Relaxed surfaces of AgCl11O6Rb12K12 (C2)

Miller indices refer to the conventional cell with roughly a = 15.9 Å, b = 17.0 Å, c = 10.0 Å, beta = 108.4°. A slab's termination, or an adsorbate's site, needn't be the most stable one. Unless it was free, the lattice is the bulk crystal's, which may come from another functional.

A (010) slab (2 Ag, 22 Cl, 24 K, 12 O and 24 Rb atoms), relaxed in r2SCAN+rVV10 with the first 24 atoms held:
84
Lattice="10.0003 0 0 4.9994 14.9724 0 0 0 29.8671" pbc="T T F"
Cl 2.515 2.421 13.147
Ag 2.5 7.486 13.138
Cl 12.484 12.551 13.147
Cl 7.491 2.47 13.155
Cl 7.5 7.486 13.171
Cl 7.508 12.503 13.155
Rb 0 0 13.375
Rb 5 0 13.367
Rb 5.06 4.904 13.364
Rb 9.937 4.894 13.373
Rb 5.063 10.079 13.373
Rb 9.94 10.069 13.364
Rb 2.553 2.494 16.493
Rb 7.453 2.46 16.502
Rb 7.5 7.486 16.492
Rb 7.547 12.512 16.502
Rb 12.447 12.478 16.493
Rb 2.5 7.486 16.571
Cl 0 0 16.673
Cl 5 0 16.738
Cl 9.995 4.905 16.741
Cl 5.025 4.993 16.725
Cl 9.974 9.979 16.725
Cl 5.004 10.067 16.741
Rb 0 0 8.01
Rb 5 0 8.008
Rb 5.052 5.019 7.997
Rb 9.948 5.01 8.001
Rb 5.052 9.963 8.001
Rb 9.948 9.953 7.997
Cl 2.5 7.486 8.146
Cl 7.495 2.48 8.221
Cl 7.505 12.493 8.221
Cl 2.501 2.564 8.255
Cl 7.5 7.486 8.272
Cl 12.499 12.409 8.255
K 2.5 5.386 10.474
K 12.5 9.587 10.474
O 0 0 10.649
O 5.014 4.979 10.65
O 9.985 9.994 10.65
O 5 0 10.65
K 7.501 0.509 10.685
K 4.488 2.487 10.675
K 10.528 2.484 10.685
K 7.5 4.459 10.657
O 9.987 4.971 10.655
K 5.497 7.49 10.742
K 9.503 7.483 10.742
O 5.013 10.001 10.655
K 7.5 10.513 10.657
K 4.472 12.489 10.685
K 10.511 12.485 10.675
K 7.499 14.464 10.685
K 10.001 2.027 19.118
K 4.999 12.945 19.118
O 2.512 2.504 19.21
O 7.489 2.494 19.212
K 5.001 3.038 19.184
K 1.969 4.991 19.199
K 8.012 4.992 19.173
K 5.005 6.993 19.215
O 2.5 7.486 19.217
O 7.5 7.486 19.189
K 9.995 7.98 19.215
K 6.988 9.981 19.173
K 13.031 9.981 19.199
K 9.998 11.935 19.184
O 7.511 12.478 19.212
O 12.488 12.468 19.21
K 3.039 0.005 19.255
K 11.96 14.968 19.255
Cl 4.998 5.021 21.637
Cl 9.99 5.068 21.614
Cl 5.01 9.905 21.614
Cl 10.002 9.951 21.637
Cl 5 0 21.679
Rb 2.586 2.595 21.88
Rb 7.418 2.6 21.877
Rb 2.5 7.486 21.872
Rb 7.5 7.486 21.851
Rb 7.582 12.372 21.877
Rb 12.413 12.378 21.88
Ag 0 0 21.95

A (100) slab (2 Ag, 22 Cl, 24 K, 12 O and 24 Rb atoms), relaxed in r2SCAN+rVV10:
84
Lattice="10.0003 0 0 0 17.0843 0 0 0 29.4636" pbc="T T F"
K 7.511 16.934 7.438
K 2.505 17.006 8.384
O 5.147 17.053 8.396
O 9.866 17.059 8.404
K 7.254 8.483 8.488
K 2.83 8.6 8.458
Rb 9.817 2.692 8.644
Rb 5.189 2.697 8.651
Cl 9.896 6.023 8.77
Cl 5.019 6.189 8.833
Cl 5.033 10.917 8.844
Cl 0.011 11.087 8.768
Rb 5.068 14.341 8.824
Rb 9.964 14.368 8.851
K 0.005 8.564 10.544
Ag 2.502 2.36 10.898
O 2.5 8.565 10.914
Cl 2.537 14.68 10.871
K 5.483 0.024 10.958
K 9.491 0.041 10.962
Rb 2.473 5.897 10.972
O 7.518 8.541 10.954
Rb 7.521 11.222 11.025
Rb 2.501 11.261 11.019
Cl 7.488 2.499 11.108
Rb 7.494 5.848 11.076
Cl 7.496 14.599 11.107
K 5.011 8.543 11.294
K 2.493 16.896 13.122
O 5.01 0 13.468
O 9.98 -0.001 13.472
Cl 4.982 6.105 13.511
K 2.102 8.546 13.453
K 7.949 8.554 13.469
Cl 0.02 10.985 13.512
Cl 4.997 10.992 13.475
Rb 5.053 14.377 13.516
Rb 9.944 14.37 13.529
Rb 5.039 2.704 13.584
Rb 9.954 2.707 13.59
Cl 0.008 6.121 13.641
K 7.494 0.009 13.972
K 5.006 8.552 15.492
Cl 2.492 14.663 15.823
Rb 2.556 5.828 15.935
Rb 7.447 5.835 15.947
Rb 2.546 11.249 15.873
Rb 7.461 11.246 15.879
K 0.398 0.004 16.011
K 4.551 0.012 15.995
Cl 2.48 2.443 15.952
Cl 7.503 2.45 15.989
O 2.52 8.542 15.992
O 7.49 8.542 15.996
Cl 7.518 14.647 15.952
K 0.006 8.354 16.341
K 7.488 0.001 18.17
Rb 4.979 2.68 18.438
Rb 9.999 2.718 18.445
Cl 5.004 6.057 18.357
Cl 5.012 11.041 18.356
Rb 5.006 14.39 18.388
O -0.001 0.023 18.549
O 4.982 -0.001 18.509
K 3.009 8.583 18.501
K 7.016 8.566 18.505
Rb 0.027 14.44 18.492
Cl 9.963 6.138 18.592
Ag 9.998 10.903 18.566
K 2.495 0.022 18.919
Cl 7.467 2.375 20.62
Rb 2.536 5.825 20.612
Rb 7.432 5.799 20.64
Cl 7.481 14.731 20.631
Cl 2.489 2.545 20.695
Cl 2.604 14.565 20.694
Rb 2.683 11.234 20.82
Rb 7.311 11.239 20.813
K 9.67 0.058 21.005
K 5.246 17.025 20.975
O 2.634 8.517 21.06
O 7.353 8.511 21.068
K 9.995 8.464 21.08
K 4.989 8.392 22.026

A (130) slab (2 Ag, 22 Cl, 24 K, 12 O and 24 Rb atoms), relaxed in r2SCAN+rVV10 with the first 49 atoms held:
84
Lattice="10.0003 0 0 -2.5012 24.0282 0 0 0 30.4624" pbc="T T F"
Rb -0.048 8.334 12.177
Rb 5.052 8.363 12.157
Cl 2.499 21.881 12.6
Ag 7.499 21.87 12.569
K 2.493 14.495 12.746
O -0.001 13.99 12.912
O 4.999 13.998 12.93
K 7.505 13.503 13.123
Cl 2.5 6.095 13.211
Cl 7.5 6.118 13.273
Rb 0.059 19.536 13.698
Rb 4.936 19.53 13.71
K 0.522 11.665 13.793
K 4.448 11.675 13.816
Rb -0.053 3.7 13.93
Rb 5.047 3.735 13.927
Cl 7.515 17.139 14.378
Cl 2.49 17.187 14.369
K 7.501 9.832 14.489
K 2.5 8.88 14.667
O -0.014 9.335 14.687
O 5.014 9.351 14.683
Cl 7.475 1.447 15.036
Cl 2.505 1.535 15.019
Rb -0.001 14.954 15.444
Rb 4.999 14.957 15.452
K -0.514 7.009 15.635
K 5.513 7.023 15.63
Rb 2.499 23.062 15.704
Rb 7.499 23.09 15.778
K 2.499 4.982 16.15
Cl 2.484 12.613 16.1
Cl 7.508 12.57 16.125
O -0.014 4.64 16.475
O 5.013 4.654 16.467
K 7.499 4.152 16.65
Cl 0.024 20.815 16.808
Cl 4.994 20.738 16.854
Rb -0.061 10.369 17.185
Rb 5.063 10.382 17.19
K 4.477 2.319 17.347
K 0.551 2.327 17.371
Rb 2.452 18.368 17.5
Rb 7.552 18.396 17.479
Ag 2.5 7.875 17.892
Cl 7.5 7.887 17.923
K 7.494 0.501 18.069
O 2.499 24.024 18.234
O 0 0.003 18.253
Cl 2.502 19.986 8.456
Rb 0.21 17.684 8.734
Rb 4.772 17.651 8.757
Cl 7.492 15.653 9.84
Cl 2.466 15.562 9.876
Rb -0.015 13.008 10.465
Rb 5.02 13.017 10.487
K 0.388 21.213 10.478
K 4.612 21.201 10.482
O -0.009 18.782 11.079
O 5.002 18.771 11.088
K 7.496 18.774 11.297
K 2.496 18.519 11.361
Cl 2.497 10.807 11.495
Cl 7.52 10.815 11.464
K -0.354 16.342 12.043
K 5.366 16.345 12.104
Cl 5.015 16.57 18.032
K 0.005 23.509 18.429
Rb -0.076 5.526 18.981
Rb 5.072 5.525 18.977
K 3.08 21.671 19.007
K 6.883 21.681 19.032
Cl 2.51 3.13 19.686
Cl 7.502 3.183 19.674
K -0.001 19.655 19.867
O 2.548 19.445 20.069
O 7.453 19.459 20.069
K 5.004 18.51 20.212
Rb 0.011 0.996 20.697
Rb 4.992 0.989 20.684
Cl 0.003 22.535 21.447
Cl 4.995 22.727 21.415
Rb 2.556 20.667 22.275
Rb 7.45 20.672 22.281

A (20-1) slab (2 Ag, 22 Cl, 24 K, 12 O and 24 Rb atoms), relaxed in r2SCAN+rVV10 with the first 36 atoms held:
84
Lattice="13.6114 0 0 2.8898 13.3011 0 0 0 29.3713" pbc="T T F"
Rb 9.305 10.979 12.822
O 0.018 0.023 12.884
Cl 4.331 0.296 12.856
Rb 11.929 2.122 12.939
Rb 7.21 2.334 12.88
Cl 1.188 4.149 12.861
O 5.516 4.435 12.88
Cl 9.813 4.715 12.905
Rb 3.854 6.497 12.88
Rb 12.622 6.711 12.9
Cl 6.714 8.604 12.9
O 10.995 8.871 12.877
Ag 15.311 9.17 12.88
Rb 4.673 11.276 12.861
Cl 12.169 13.068 12.88
K 1.677 1.37 14.261
K 7.192 5.779 14.275
K 12.498 10.314 14.357
K 4.455 3.576 15.029
K 9.913 8.009 15.022
K 15.451 12.387 15.014
Rb 4.482 0.138 16.299
Cl 9.511 10.838 16.349
Cl 12.076 1.937 16.413
O 2.769 2.237 16.385
Cl 7.121 2.555 16.371
Rb 1.031 4.321 16.376
Rb 9.96 4.562 16.413
O 8.259 6.671 16.413
Rb 6.56 8.779 16.413
O 13.758 11.095 16.44
Cl 4.476 11.364 16.413
Rb 12.091 13.236 16.449
Cl 3.922 6.333 16.477
Cl 12.523 6.91 16.454
Rb 15.445 8.976 16.526
K 4.357 3.531 8.025
K 9.838 7.952 8.046
K 15.365 12.444 8.006
O 2.781 2.263 9.333
Rb 15.231 8.904 9.296
O 13.779 11.14 9.277
O 8.261 6.677 9.352
Rb 4.227 0.013 9.464
Cl 6.843 2.315 9.504
Rb 0.912 4.182 9.514
Rb 9.733 4.441 9.515
Cl 3.724 6.219 9.493
Cl 12.329 6.745 9.495
Rb 6.38 8.583 9.53
Cl 9.232 10.645 9.507
Cl 4.266 11.245 9.456
Rb 11.851 12.983 9.467
Cl 11.813 1.774 9.561
K 1.028 0.862 10.629
K 6.513 5.247 10.609
K 12.086 9.679 10.655
K 14.803 12.138 11.419
K 3.846 3.091 11.503
K 9.329 7.528 11.51
K 1.116 0.883 17.808
K 6.588 5.345 17.777
K 12.098 9.734 17.798
K 3.754 3.175 18.627
K 9.295 7.458 18.653
K 14.75 11.919 18.682
Rb 11.719 1.937 19.725
Rb 7.07 2.315 19.8
Cl 0.93 4.004 19.753
Cl 9.635 4.562 19.793
Rb 3.671 6.399 19.84
Rb 12.495 6.644 19.827
Cl 6.477 8.435 19.755
Rb 9.19 10.725 19.783
Cl 11.97 12.864 19.778
O 5.555 4.515 19.95
Cl 15.091 8.985 19.853
Rb 4.277 11.05 19.853
O 13.602 0.04 19.958
Ag 4.149 0.105 20.048
O 11.047 8.877 19.964
K 7.129 5.779 21.265
K 12.589 10.18 21.289
K 1.363 1.389 21.405
